Relaxed structures from a DFT study of Zn on Mo's site in free-standing monolayer 2H-MoS2

They can include metastable forms and reference structures, such as a clean host or a free molecule. Learned potentials proposed many of the starting structures, and made any amorphous part.

A slab (Mo35S72Zn, charge +1, net moment 1 μB), relaxed in r2SCAN+rVV10:
108
Lattice="19.0338 0 0 -9.5169 16.4837 0 0 0 19" pbc="T T F"
S 3.181 1.837 7.95
S 6.356 1.837 7.944
S 9.52 1.835 7.946
S 12.69 1.835 7.947
S 0.004 1.919 7.934
S -1.593 4.613 7.947
S 1.601 4.614 7.945
S 4.769 4.585 7.943
S 7.937 4.582 7.945
S 11.104 4.579 7.947
S 14.273 4.571 7.945
S -3.178 7.329 7.946
S -0.002 7.338 7.943
S 3.174 7.332 7.943
S 6.349 7.325 7.944
S 9.518 7.325 7.946
S 12.685 7.323 7.945
S -4.758 10.065 7.945
S -1.589 10.071 7.944
S 1.577 10.068 7.944
S 4.745 10.058 7.944
S 7.934 10.071 7.945
S 11.095 10.074 7.943
S -6.315 12.795 7.944
S -3.162 12.812 7.942
S -0.008 12.815 7.945
S 3.143 12.803 7.943
S 6.289 12.772 7.942
S -7.847 15.524 7.926
S 4.69 15.544 7.944
S 7.781 15.482 7.919
S -4.719 15.562 7.943
S -1.578 15.566 7.943
S 1.567 15.564 7.946
S 15.885 1.805 7.963
S 9.506 12.853 7.96
Mo 6.366 0.003 9.502
Mo 9.513 0.002 9.504
Mo 12.66 0 9.506
Mo 11.104 2.748 9.505
Mo 14.282 2.742 9.505
Mo -1.554 2.802 9.506
Mo 1.609 2.796 9.503
Mo 4.771 2.754 9.502
Mo 7.938 2.751 9.503
Mo 0.001 5.517 9.503
Mo 3.186 5.51 9.502
Mo 6.352 5.497 9.502
Mo 9.52 5.496 9.503
Mo 12.69 5.492 9.504
Mo 15.849 5.5 9.504
Mo -1.589 8.244 9.503
Mo 1.584 8.243 9.503
Mo 4.758 8.236 9.503
Mo 7.932 8.242 9.502
Mo 11.102 8.242 9.503
Mo 14.27 8.238 9.503
Mo -3.171 10.984 9.503
Mo -0.006 10.985 9.503
Mo 3.159 10.978 9.504
Mo 6.33 10.962 9.503
Mo 9.516 10.997 9.502
Mo 12.688 10.975 9.502
Mo -7.866 13.736 9.5
Mo -4.738 13.725 9.502
Mo -1.586 13.733 9.503
Mo 1.57 13.729 9.505
Mo 4.717 13.712 9.505
Mo 7.84 13.697 9.502
Mo 6.266 16.426 9.503
Mo -6.29 16.479 9.501
Zn 9.47 16.454 9.488
S 15.885 1.805 11.047
S 9.507 12.854 11.043
S 3.182 1.836 11.054
S 6.355 1.837 11.061
S 9.519 1.835 11.062
S 12.69 1.836 11.063
S 0.005 1.92 11.073
S -1.593 4.616 11.062
S 1.601 4.614 11.061
S 4.769 4.585 11.061
S 7.937 4.582 11.061
S 11.103 4.58 11.061
S 14.273 4.572 11.064
S -3.179 7.33 11.061
S -0.002 7.338 11.064
S 3.174 7.332 11.063
S 6.349 7.325 11.06
S 9.518 7.326 11.06
S 12.685 7.324 11.061
S -4.758 10.066 11.06
S -1.59 10.071 11.062
S 1.577 10.068 11.063
S 4.745 10.057 11.063
S 7.935 10.072 11.061
S 11.095 10.075 11.061
S -6.317 12.796 11.059
S -3.163 12.812 11.063
S -0.009 12.814 11.063
S 3.143 12.803 11.066
S 6.291 12.773 11.064
S -7.851 15.528 11.069
S 4.692 15.544 11.065
S 7.788 15.484 11.081
S -4.72 15.562 11.059
S -1.58 15.566 11.063
S 1.566 15.563 11.064

A slab (Mo35S72Zn, charge +1, net moment 1 μB), relaxed in r2SCAN+rVV10:
108
Lattice="19.0338 0 0 -9.5169 16.4837 0 0 0 19" pbc="T T F"
S 12.694 1.842 7.841
S 11.105 4.582 7.846
S 14.283 4.576 7.848
S 9.521 7.325 7.844
S 12.69 7.326 7.844
S 1.577 10.063 7.847
S 4.745 10.052 7.838
S 7.941 10.071 7.838
S 11.105 10.079 7.845
S -0.013 12.817 7.846
S 3.138 12.801 7.829
S 6.285 12.762 7.818
S 4.679 15.547 7.82
S 7.765 15.473 7.809
S 1.561 15.567 7.839
S 6.339 1.84 7.884
S 9.514 1.839 7.852
S 15.909 1.824 7.868
S -1.574 4.602 7.888
S 1.599 4.575 7.914
S 4.762 4.571 7.884
S 7.932 4.579 7.858
S -3.17 7.328 7.854
S 0.004 7.325 7.865
S 3.173 7.319 7.861
S 6.349 7.319 7.852
S -4.754 10.072 7.852
S -1.588 10.071 7.851
S -6.314 12.815 7.881
S -3.169 12.823 7.863
S 9.532 12.864 7.86
S -4.752 15.58 7.909
S -1.59 15.572 7.86
S 3.157 1.824 7.958
S -7.944 15.58 8.037
S 0.005 1.799 8.057
Mo 6.371 0.006 9.44
Mo 9.517 0.004 9.408
Mo 12.661 0.003 9.394
Mo 14.285 2.744 9.403
Mo 7.942 2.754 9.422
Mo 11.108 2.75 9.402
Mo 0.006 5.522 9.45
Mo 3.191 5.515 9.442
Mo 6.356 5.5 9.422
Mo 9.523 5.498 9.405
Mo 12.693 5.495 9.403
Mo 15.851 5.505 9.419
Mo -1.586 8.248 9.414
Mo 1.588 8.246 9.417
Mo 4.762 8.239 9.408
Mo 7.936 8.244 9.401
Mo 11.105 8.244 9.401
Mo 14.274 8.24 9.405
Mo -3.167 10.986 9.412
Mo -0.003 10.987 9.406
Mo 3.162 10.981 9.397
Mo 6.333 10.963 9.391
Mo 9.519 11 9.397
Mo 12.694 10.974 9.415
Mo -4.731 13.727 9.444
Mo -1.581 13.735 9.415
Mo 1.574 13.731 9.397
Mo 4.717 13.712 9.382
Mo 7.842 13.702 9.359
Mo 6.27 16.424 9.363
Mo -1.558 2.816 9.467
Mo 1.616 2.807 9.532
Mo 4.775 2.757 9.465
Mo -7.856 13.726 9.453
Mo -6.278 16.479 9.524
Zn 0.09 0.064 10.046
S 15.872 1.792 10.949
S 6.297 12.784 10.939
S 9.49 12.852 10.941
S 4.702 15.544 10.941
S 6.38 1.84 11
S 9.533 1.836 10.968
S 12.693 1.834 10.957
S -1.609 4.646 11.003
S 4.785 4.605 11.001
S 7.949 4.589 10.974
S 11.108 4.581 10.96
S 14.268 4.571 10.966
S 1.614 4.666 11.03
S -3.181 7.339 10.969
S 6.358 7.338 10.967
S 9.522 7.33 10.959
S 12.686 7.325 10.96
S 0 7.36 10.987
S 3.184 7.353 10.982
S -4.752 10.06 10.968
S -1.583 10.075 10.969
S 1.585 10.079 10.965
S 4.751 10.068 10.958
S 7.936 10.077 10.953
S 11.092 10.072 10.963
S -6.3 12.77 10.996
S -3.145 12.804 10.984
S 0.004 12.816 10.965
S 3.152 12.809 10.954
S -4.672 15.548 11.025
S 7.774 15.476 10.983
S -1.558 15.564 10.981
S 1.577 15.564 10.959
S 3.214 1.853 11.06
S -0.001 2.08 11.191
S -7.725 15.447 11.174

A slab (Mo35S72Zn, charge +1, net moment 3 μB), relaxed in r2SCAN+rVV10:
108
Lattice="19.0338 0 0 -9.5169 16.4837 0 0 0 19" pbc="T T F"
S 6.358 1.839 7.943
S 9.527 1.833 7.941
S 12.704 1.83 7.941
S 3.187 1.851 7.95
S 0.038 1.962 7.935
S -1.584 4.629 7.939
S 1.61 4.646 7.932
S 4.775 4.592 7.941
S 7.943 4.578 7.942
S 11.113 4.572 7.943
S 14.284 4.564 7.942
S -3.178 7.335 7.943
S 3.177 7.344 7.939
S 6.35 7.322 7.942
S 9.523 7.315 7.942
S 12.692 7.316 7.941
S -0.003 7.353 7.939
S -4.764 10.072 7.942
S -1.596 10.081 7.941
S 1.574 10.078 7.941
S 4.743 10.058 7.939
S 7.927 10.052 7.941
S 11.102 10.058 7.942
S -6.339 12.813 7.933
S -3.178 12.822 7.944
S -0.013 12.822 7.941
S 3.145 12.807 7.939
S 6.296 12.764 7.932
S 9.506 12.799 7.949
S 4.711 15.539 7.939
S 7.829 15.469 7.932
S -4.747 15.565 7.932
S -1.588 15.572 7.942
S 1.573 15.566 7.942
S 15.911 1.802 7.963
S -7.939 15.575 7.986
Mo 3.231 0.012 9.5
Mo 6.348 0.005 9.5
Mo 9.514 0.003 9.5
Zn 18.939 0.052 9.504
Mo 7.945 2.748 9.5
Mo 11.116 2.741 9.5
Mo 14.297 2.733 9.5
Mo -1.546 2.825 9.5
Mo 1.631 2.846 9.5
Mo 4.778 2.763 9.5
Mo -3.177 5.503 9.5
Mo 0.008 5.532 9.5
Mo 3.192 5.526 9.5
Mo 6.357 5.497 9.5
Mo 9.528 5.488 9.5
Mo 12.7 5.486 9.5
Mo 4.759 8.24 9.5
Mo 7.935 8.23 9.5
Mo 11.108 8.229 9.5
Mo 14.27 8.241 9.5
Mo -1.592 8.255 9.5
Mo 1.585 8.254 9.5
Mo -3.18 10.991 9.5
Mo -0.011 10.994 9.5
Mo 3.159 10.982 9.5
Mo 6.326 10.954 9.5
Mo 9.511 10.965 9.5
Mo 12.685 10.984 9.499
Mo -4.764 13.739 9.5
Mo -1.593 13.74 9.5
Mo 1.57 13.732 9.5
Mo 4.726 13.708 9.499
Mo 7.865 13.651 9.5
Mo 11.119 13.682 9.5
Mo 6.296 16.405 9.499
Mo 3.159 16.482 9.499
S 15.911 1.802 11.037
S -7.937 15.574 11.015
S 6.359 1.839 11.057
S 9.527 1.833 11.058
S 12.704 1.829 11.058
S 3.187 1.852 11.051
S 0.037 1.965 11.068
S -1.584 4.63 11.061
S 1.61 4.646 11.068
S 4.775 4.592 11.059
S 7.943 4.578 11.057
S 11.114 4.572 11.056
S 14.284 4.564 11.057
S -3.178 7.335 11.057
S 3.177 7.344 11.061
S 6.35 7.323 11.058
S 9.524 7.315 11.057
S 12.692 7.316 11.058
S -0.003 7.353 11.06
S -4.764 10.072 11.057
S -1.596 10.081 11.058
S 1.574 10.078 11.059
S 4.743 10.059 11.061
S 7.927 10.052 11.059
S 11.102 10.058 11.057
S -6.339 12.813 11.066
S -3.177 12.822 11.056
S -0.013 12.822 11.058
S 3.145 12.807 11.06
S 6.296 12.765 11.067
S 9.506 12.799 11.05
S 4.711 15.539 11.06
S 7.829 15.469 11.068
S -4.746 15.565 11.068
S -1.588 15.572 11.057
S 1.573 15.566 11.057

A slab (Mo35S72Zn, charge +1, net moment 5 μB), relaxed in r2SCAN+rVV10:
108
Lattice="19.0338 0 0 -9.5169 16.4837 0 0 0 19" pbc="T T F"
S 6.355 1.835 7.942
S 9.517 1.833 7.942
S 12.679 1.835 7.943
S -1.592 4.62 7.927
S 1.592 4.62 7.927
S 4.767 4.585 7.942
S 7.934 4.58 7.943
S 11.1 4.58 7.943
S 14.266 4.585 7.943
S -3.176 7.333 7.942
S 0 7.341 7.943
S 3.177 7.334 7.942
S 6.347 7.324 7.941
S 9.517 7.322 7.943
S 12.687 7.324 7.942
S -4.753 10.065 7.942
S -1.584 10.073 7.941
S 1.584 10.074 7.942
S 4.753 10.065 7.942
S 7.929 10.062 7.943
S 11.104 10.061 7.942
S -6.311 12.794 7.926
S -3.158 12.812 7.942
S 0 12.818 7.942
S 3.159 12.812 7.944
S 6.311 12.794 7.927
S -4.719 15.551 7.927
S -1.577 15.567 7.942
S 1.577 15.566 7.943
S 4.719 15.551 7.927
S 3.182 1.836 7.952
S 15.853 1.836 7.954
S 0 1.891 7.976
S 9.517 12.809 7.952
S -7.874 15.534 7.969
S 7.877 15.537 7.977
Mo 6.36 -0.001 9.5
Mo 9.517 0.002 9.501
Mo 12.674 -0.002 9.5
Mo 7.936 2.749 9.5
Mo 11.098 2.749 9.5
Mo -1.621 2.83 9.5
Mo 1.621 2.83 9.499
Mo 4.773 2.755 9.5
Mo 14.261 2.755 9.5
Mo -3.179 5.507 9.501
Mo 0 5.512 9.5
Mo 3.179 5.507 9.5
Mo 6.349 5.497 9.5
Mo 9.517 5.494 9.5
Mo 12.685 5.497 9.501
Mo -1.589 8.247 9.5
Mo 1.589 8.247 9.5
Mo 4.761 8.239 9.5
Mo 7.93 8.236 9.5
Mo 11.104 8.235 9.5
Mo 14.272 8.24 9.5
Mo -6.336 10.976 9.499
Mo -3.168 10.983 9.5
Mo 0 10.988 9.501
Mo 3.168 10.983 9.501
Mo 6.336 10.975 9.501
Mo 9.517 10.972 9.5
Mo -7.875 13.665 9.498
Mo -4.742 13.726 9.499
Mo -1.579 13.734 9.5
Mo 1.579 13.735 9.501
Mo 4.743 13.727 9.5
Mo 7.876 13.663 9.5
Zn -9.509 16.481 9.496
Mo -6.256 16.471 9.499
Mo 6.254 16.471 9.5
S 3.181 1.836 11.046
S 15.853 1.836 11.047
S 0 1.893 11.025
S 9.517 12.81 11.047
S -7.876 15.536 11.026
S 7.88 15.539 11.021
S 6.355 1.835 11.057
S 9.516 1.834 11.059
S 12.679 1.835 11.058
S -1.591 4.62 11.073
S 1.592 4.619 11.072
S 4.767 4.585 11.057
S 7.933 4.58 11.057
S 11.1 4.58 11.058
S 14.267 4.585 11.058
S -3.177 7.333 11.058
S 0 7.34 11.057
S 3.177 7.333 11.058
S 6.347 7.324 11.058
S 9.517 7.322 11.057
S 12.687 7.324 11.059
S -4.754 10.065 11.058
S -1.585 10.074 11.059
S 1.584 10.073 11.059
S 4.754 10.065 11.059
S 7.929 10.062 11.057
S 11.105 10.062 11.057
S -6.311 12.795 11.071
S -3.159 12.812 11.057
S 0 12.818 11.059
S 3.159 12.812 11.058
S 6.311 12.794 11.073
S -4.72 15.551 11.072
S -1.577 15.567 11.058
S 1.577 15.567 11.059
S 4.719 15.551 11.074

A slab (Mo35S72Zn, charge +2), relaxed in HSE06:
108
Lattice="18.902 0 0 -9.451 16.3696 0 0 0 19" pbc="T T F"
S 0 1.97 7.931
S -7.743 15.383 7.928
S 7.745 15.384 7.929
S 3.134 1.809 7.975
S 6.304 1.827 7.961
S 9.451 1.824 7.961
S 12.599 1.827 7.96
S 15.769 1.809 7.975
S 4.734 4.545 7.961
S 7.879 4.548 7.962
S 11.023 4.549 7.962
S 14.168 4.545 7.96
S -1.59 4.606 7.956
S 1.589 4.606 7.956
S -3.157 7.286 7.961
S 0 7.298 7.958
S 3.157 7.285 7.961
S 6.305 7.272 7.961
S 9.451 7.271 7.962
S 12.596 7.272 7.961
S -4.719 9.992 7.961
S -1.573 10.005 7.96
S 1.573 10.004 7.96
S 4.72 9.992 7.961
S 7.881 9.997 7.96
S 11.021 9.996 7.96
S -6.256 12.688 7.956
S -3.131 12.72 7.959
S 0 12.729 7.96
S 3.13 12.72 7.958
S 6.256 12.689 7.955
S 9.451 12.75 7.974
S -4.667 15.442 7.956
S 4.667 15.443 7.955
S -1.563 15.46 7.961
S 1.562 15.46 7.961
Zn 0 0 9.449
Mo 6.321 0.005 9.512
Mo 9.451 0.006 9.512
Mo 12.581 0.005 9.511
Mo 4.726 2.728 9.512
Mo 7.878 2.73 9.512
Mo 11.024 2.73 9.512
Mo 14.176 2.728 9.512
Mo -1.568 2.815 9.511
Mo 1.568 2.815 9.511
Mo 0 5.49 9.512
Mo 3.165 5.471 9.512
Mo 6.304 5.457 9.512
Mo 9.451 5.456 9.512
Mo 12.598 5.457 9.512
Mo 15.736 5.472 9.512
Mo -1.577 8.193 9.512
Mo 1.577 8.193 9.512
Mo 4.731 8.181 9.512
Mo 7.877 8.182 9.512
Mo 11.025 8.181 9.512
Mo 14.171 8.181 9.512
Mo -3.144 10.907 9.512
Mo 0 10.913 9.512
Mo 3.144 10.907 9.512
Mo 6.295 10.893 9.511
Mo 9.451 10.912 9.511
Mo 12.607 10.892 9.512
Mo -7.797 13.603 9.508
Mo -4.697 13.624 9.512
Mo -1.567 13.639 9.512
Mo 1.567 13.638 9.512
Mo 4.696 13.624 9.51
Mo 7.797 13.603 9.509
Mo -6.229 16.32 9.51
Mo 6.229 16.319 9.51
S 3.131 1.807 11.047
S 15.771 1.807 11.047
S 9.451 12.754 11.046
S 6.303 1.826 11.064
S 9.451 1.824 11.064
S 12.599 1.826 11.064
S -0.001 1.953 11.072
S 4.733 4.545 11.064
S 7.878 4.548 11.063
S 11.023 4.548 11.063
S 14.168 4.545 11.064
S -1.589 4.605 11.067
S 1.588 4.604 11.067
S -3.157 7.286 11.064
S 0 7.298 11.066
S 3.157 7.285 11.063
S 6.305 7.272 11.064
S 9.451 7.272 11.063
S 12.596 7.272 11.064
S -4.72 9.992 11.064
S -1.573 10.005 11.065
S 1.573 10.005 11.064
S 4.72 9.993 11.063
S 7.881 9.998 11.064
S 11.02 9.997 11.064
S -6.259 12.692 11.066
S -3.131 12.72 11.066
S 0 12.729 11.064
S 3.131 12.72 11.065
S 6.258 12.692 11.065
S -7.763 15.395 11.069
S -4.67 15.443 11.066
S 4.669 15.443 11.066
S 7.76 15.393 11.07
S -1.563 15.46 11.063
S 1.563 15.46 11.063

A slab (Mo35S72Zn, charge +2), relaxed in HSE06:
108
Lattice="18.902 0 0 -9.451 16.3696 0 0 0 19" pbc="T T F"
S 0 2.201 7.797
S -7.544 15.268 7.797
S 7.546 15.269 7.797
S 3.161 1.825 8.031
S 15.74 1.826 8.03
S -1.61 4.662 8.041
S 1.61 4.661 8.041
S -6.218 12.644 8.041
S 6.219 12.645 8.041
S 9.452 12.718 8.03
S -4.609 15.433 8.041
S 4.609 15.433 8.04
Zn 0.002 0.001 8.125
S 6.322 1.83 8.078
S 9.451 1.824 8.098
S 12.579 1.83 8.077
S 4.746 4.56 8.078
S 7.883 4.551 8.098
S 11.018 4.551 8.098
S 14.156 4.56 8.078
S -3.161 7.302 8.091
S 0 7.323 8.079
S 3.161 7.302 8.09
S 6.306 7.272 8.098
S 9.451 7.266 8.098
S 12.596 7.272 8.098
S -4.707 9.98 8.09
S -1.569 10.007 8.098
S 1.57 10.007 8.098
S 4.708 9.981 8.09
S 7.875 9.979 8.078
S 11.028 9.979 8.078
S -3.109 12.708 8.079
S 0 12.725 8.098
S 3.11 12.708 8.079
S -1.546 15.456 8.09
S 1.546 15.456 8.09
Mo -1.571 2.822 9.541
Mo 1.57 2.821 9.542
Mo -7.793 13.598 9.541
Mo 7.793 13.598 9.541
Mo -6.222 16.319 9.541
Mo 6.222 16.319 9.541
Mo 6.331 0.006 9.627
Mo 9.451 0.005 9.65
Mo 12.571 0.006 9.626
Mo 4.724 2.727 9.61
Mo 7.878 2.732 9.645
Mo 11.024 2.732 9.645
Mo 14.177 2.727 9.609
Mo 0 5.499 9.605
Mo 3.17 5.479 9.627
Mo 6.305 5.456 9.645
Mo 12.596 5.456 9.645
Mo 15.731 5.48 9.627
Mo -1.577 8.194 9.646
Mo 1.577 8.194 9.646
Mo 4.73 8.182 9.65
Mo 7.878 8.181 9.645
Mo 11.024 8.18 9.645
Mo 14.172 8.182 9.65
Mo -3.143 10.906 9.646
Mo 3.143 10.906 9.646
Mo 6.291 10.884 9.627
Mo 9.451 10.914 9.609
Mo 12.612 10.884 9.627
Mo -4.689 13.62 9.605
Mo -1.565 13.638 9.646
Mo 1.566 13.638 9.646
Mo 4.689 13.62 9.604
Mo 9.451 5.456 9.652
Mo 0 10.913 9.654
S 0 1.833 10.938
S -7.865 15.453 10.937
S 7.866 15.455 10.936
S 3.099 1.789 11.098
S 15.803 1.79 11.098
S -1.579 4.571 11.145
S 1.579 4.571 11.145
S -6.282 12.717 11.144
S 6.282 12.717 11.144
S 9.451 12.791 11.097
S -4.703 15.451 11.145
S 4.704 15.451 11.144
S 6.286 1.824 11.18
S 9.451 1.826 11.2
S 12.615 1.824 11.179
S 4.723 4.532 11.18
S 7.875 4.547 11.2
S 11.027 4.547 11.2
S 14.178 4.532 11.18
S -3.155 7.278 11.196
S 0 7.282 11.189
S 3.155 7.278 11.196
S 6.307 7.271 11.2
S 9.451 7.276 11.2
S 12.595 7.271 11.2
S -4.725 9.998 11.196
S -1.575 10.003 11.203
S 1.576 10.004 11.203
S 4.726 9.999 11.196
S 7.888 10.013 11.18
S 11.014 10.013 11.18
S -3.145 12.728 11.189
S 0 12.732 11.203
S 3.145 12.729 11.189
S -1.571 15.462 11.196
S 1.571 15.463 11.196

A slab (Mo35S72Zn, charge +1, net moment 1 μB), relaxed in HSE06:
108
Lattice="18.902 0 0 -9.451 16.3696 0 0 0 19" pbc="T T F"
S 0.009 1.927 7.936
S -6.264 12.705 7.949
S 3.118 12.714 7.949
S 6.239 12.679 7.946
S -7.774 15.411 7.931
S 4.651 15.433 7.948
S 7.71 15.365 7.924
S -4.678 15.455 7.949
S 3.166 1.828 7.96
S 6.317 1.827 7.953
S 9.457 1.824 7.954
S 12.606 1.824 7.955
S 15.78 1.792 7.974
S 11.03 4.549 7.955
S 14.177 4.54 7.953
S -1.579 4.59 7.952
S 1.594 4.59 7.951
S 4.74 4.557 7.953
S 7.886 4.552 7.953
S -3.154 7.281 7.955
S 0 7.291 7.951
S 3.155 7.285 7.951
S 6.308 7.277 7.953
S 9.455 7.276 7.954
S 12.6 7.274 7.954
S -4.722 9.997 7.954
S -1.577 10.003 7.952
S 1.567 10 7.952
S 4.712 9.988 7.951
S 7.882 10.003 7.953
S 11.021 10.006 7.951
S -3.136 12.724 7.951
S -0.007 12.726 7.952
S 9.441 12.768 7.97
S -1.564 15.459 7.951
S 1.556 15.457 7.952
Mo 6.327 0.004 9.503
Mo 9.449 0.003 9.504
Mo 12.573 -0.001 9.504
Mo 4.744 2.739 9.502
Mo 7.887 2.735 9.503
Mo 11.031 2.73 9.504
Mo 14.185 2.725 9.505
Mo -1.537 2.796 9.506
Mo 1.606 2.789 9.503
Mo 0.004 5.483 9.504
Mo 3.167 5.477 9.503
Mo 6.312 5.462 9.503
Mo 9.458 5.46 9.503
Mo 12.605 5.456 9.504
Mo 15.744 5.464 9.504
Mo -1.576 8.19 9.504
Mo 1.575 8.189 9.503
Mo 4.727 8.181 9.503
Mo 7.88 8.187 9.503
Mo 11.028 8.188 9.503
Mo 14.174 8.183 9.503
Mo -3.146 10.91 9.503
Mo -0.005 10.91 9.503
Mo 3.137 10.902 9.503
Mo 6.285 10.888 9.502
Mo 9.452 10.921 9.502
Mo 12.604 10.902 9.503
Mo -7.798 13.638 9.499
Mo -4.701 13.631 9.502
Mo -1.571 13.639 9.503
Mo 1.559 13.635 9.504
Mo 4.68 13.615 9.503
Mo 7.773 13.595 9.501
Mo 6.21 16.305 9.503
Mo -6.232 16.367 9.5
Zn 9.412 16.35 9.489
S 3.166 1.827 11.044
S 15.78 1.791 11.035
S 9.442 12.77 11.031
S 6.316 1.827 11.053
S 9.457 1.824 11.053
S 12.605 1.824 11.054
S 0.009 1.926 11.069
S 11.03 4.549 11.053
S 14.177 4.541 11.055
S -1.579 4.591 11.056
S 1.595 4.589 11.056
S 4.74 4.557 11.053
S 7.886 4.552 11.053
S -3.154 7.281 11.053
S 0.001 7.291 11.056
S 3.155 7.285 11.055
S 6.308 7.277 11.053
S 9.455 7.277 11.052
S 12.6 7.275 11.053
S -4.723 9.998 11.052
S -1.577 10.003 11.055
S 1.567 10 11.055
S 4.713 9.988 11.054
S 7.883 10.004 11.052
S 11.02 10.007 11.053
S -6.266 12.708 11.054
S -3.137 12.725 11.055
S -0.007 12.726 11.055
S 3.119 12.713 11.058
S 6.241 12.68 11.059
S -7.781 15.416 11.063
S 4.652 15.433 11.06
S 7.715 15.366 11.076
S -4.68 15.455 11.054
S -1.565 15.459 11.055
S 1.556 15.456 11.055

A slab (Mo35S72Zn, charge +1, net moment 1 μB), relaxed in HSE06:
108
Lattice="18.902 0 0 -9.451 16.3696 0 0 0 19" pbc="T T F"
S 0.01 1.928 7.934
S -1.578 4.594 7.95
S -6.263 12.707 7.95
S 3.119 12.714 7.949
S 6.241 12.681 7.946
S -7.778 15.415 7.935
S 4.651 15.434 7.945
S 7.713 15.366 7.926
S -4.678 15.456 7.949
S 3.168 1.83 7.96
S 6.319 1.828 7.952
S 9.458 1.825 7.953
S 12.606 1.825 7.953
S 15.78 1.794 7.969
S 14.178 4.543 7.952
S 1.596 4.591 7.95
S 4.742 4.559 7.953
S 7.887 4.554 7.954
S 11.031 4.551 7.954
S -3.153 7.282 7.954
S 0.002 7.292 7.951
S 3.157 7.286 7.952
S 6.309 7.279 7.954
S 9.456 7.278 7.954
S 12.601 7.276 7.954
S -4.721 9.998 7.954
S -1.575 10.004 7.952
S 1.568 10.001 7.952
S 4.714 9.989 7.952
S 7.884 10.005 7.953
S 11.023 10.008 7.952
S -3.135 12.725 7.951
S -0.006 12.727 7.952
S 9.443 12.77 7.971
S -1.563 15.46 7.951
S 1.557 15.458 7.951
Mo 3.22 -0.001 9.501
Mo 6.328 0.005 9.502
Mo 9.45 0.004 9.503
Mo 12.574 0 9.502
Mo 4.746 2.74 9.503
Mo 7.888 2.736 9.503
Mo 11.032 2.731 9.503
Mo 14.186 2.726 9.501
Mo -1.537 2.798 9.499
Mo 1.609 2.79 9.502
Mo -3.157 5.465 9.504
Mo 0.005 5.484 9.503
Mo 3.168 5.478 9.504
Mo 6.314 5.464 9.504
Mo 9.459 5.461 9.503
Mo 12.606 5.457 9.503
Mo -1.575 8.191 9.503
Mo 1.577 8.19 9.504
Mo 4.729 8.182 9.504
Mo 7.881 8.189 9.503
Mo 11.029 8.189 9.503
Mo 14.175 8.184 9.503
Mo -6.297 10.903 9.503
Mo -3.145 10.91 9.503
Mo -0.004 10.911 9.503
Mo 3.138 10.903 9.503
Mo 6.287 10.889 9.503
Mo 9.454 10.923 9.502
Mo -7.797 13.64 9.501
Mo -4.699 13.632 9.502
Mo -1.57 13.64 9.503
Mo 1.56 13.636 9.503
Mo 4.682 13.616 9.502
Mo 7.776 13.596 9.502
Mo 6.212 16.305 9.5
Zn 9.416 16.349 9.501
S 3.168 1.829 11.045
S 15.782 1.792 11.03
S 9.443 12.771 11.032
S 6.318 1.827 11.053
S 9.458 1.825 11.053
S 12.608 1.825 11.051
S 0.01 1.927 11.065
S 14.178 4.541 11.054
S -1.577 4.59 11.054
S 1.595 4.59 11.055
S 4.742 4.558 11.054
S 7.887 4.553 11.053
S 11.031 4.55 11.052
S -3.153 7.282 11.052
S 0.001 7.291 11.056
S 3.156 7.286 11.056
S 6.31 7.278 11.054
S 9.456 7.278 11.052
S 12.601 7.275 11.053
S -4.721 9.998 11.052
S -1.575 10.004 11.055
S 1.568 10.001 11.055
S 4.714 9.99 11.055
S 7.884 10.006 11.052
S 11.022 10.008 11.053
S -6.264 12.708 11.054
S -3.136 12.725 11.055
S -0.006 12.728 11.055
S 3.12 12.715 11.057
S 6.241 12.682 11.058
S -7.776 15.415 11.067
S 4.653 15.435 11.057
S 7.715 15.368 11.074
S -4.678 15.457 11.054
S -1.563 15.461 11.055
S 1.558 15.458 11.054
